Relaxed crystal structures

Na4Ge2Te5 (P-1), relaxed in r2SCAN:
{"group": "P-1", "cell": {"a": 7.963, "b": 9.639, "c": 10.71, "alpha": 68.7, "beta": 70.86, "gamma": 68.04}, "sites": [["Na", "2i", 0.0373, 0.2631, 0.4821], ["Na", "2i", 0.179, 0.0487, 0.0864], ["Na", "2i", 0.2324, 0.5596, 0.0732], ["Na", "2i", 0.3734, 0.3674, 0.6891], ["Ge", "2i", 0.395, 0.7631, 0.6443], ["Ge", "2i", 0.4144, 0.9399, 0.7539], ["Te", "2i", 0.1061, 0.6713, 0.7846], ["Te", "2i", 0.1058, 0.1553, 0.7814], ["Te", "2i", 0.3072, 0.9422, 0.4058], ["Te", "2i", 0.3114, 0.4681, 0.3738], ["Te", "2i", 0.4879, 0.2306, 0.0203]]}

DyAgTe2 (P-421m), relaxed in r2SCAN:
{"group": "P-42_1m", "cell": {"a": 7.145, "c": 4.652}, "sites": [["Ag", "2a", 0, 0, 0], ["Dy", "2c", 0, 0.5, 0.2018], ["Te", "4e", 0.2022, 0.7022, 0.7157]]}

BaDy2Te4 (Pnma), relaxed in r2SCAN:
{"group": "Pnma", "cell": {"a": 13.785, "b": 4.473, "c": 16.249}, "sites": [["Ba", "4c", 0.2385, 0.25, 0.1693], ["Dy", "4c", 0.0585, 0.25, 0.3902], ["Dy", "4c", 0.0818, 0.25, 0.9034], ["Te", "4c", 0.0905, 0.25, 0.5759], ["Te", "4c", 0.296, 0.25, 0.8395], ["Te", "4c", 0.3738, 0.25, 0.529], ["Te", "4c", 0.472, 0.25, 0.2842]]}

K2GeTe4 (P21/c), relaxed in r2SCAN:
{"group": "P2_1/c", "cell": {"a": 12.826, "b": 8.647, "c": 10.02, "beta": 104.13}, "sites": [["K", "4e", 0.0459, 0.0621, 0.2124], ["K", "4e", 0.3446, 0.0718, 0.6879], ["Ge", "4e", 0.256, 0.6358, 0.5351], ["Te", "4e", 0.1152, 0.6601, 0.0287], ["Te", "4e", 0.2023, 0.1394, 0.9535], ["Te", "4e", 0.3498, 0.527, 0.7803], ["Te", "4e", 0.4276, 0.7292, 0.4519]]}

RbDy2Ag3Te5 (Cmcm), relaxed in r2SCAN:
{"group": "Cmcm", "cell": {"a": 4.547, "b": 16.161, "c": 18.479}, "sites": [["Rb", "4c", 0, 0.0573, 0.25], ["Ag", "4c", 0, 0.3361, 0.25], ["Ag", "8f", 0, 0.4172, 0.5311], ["Dy", "8f", 0, 0.192, 0.595], ["Te", "4c", 0, 0.7387, 0.25], ["Te", "8f", 0, 0.1758, 0.0713], ["Te", "8f", 0, 0.4367, 0.1218]]}
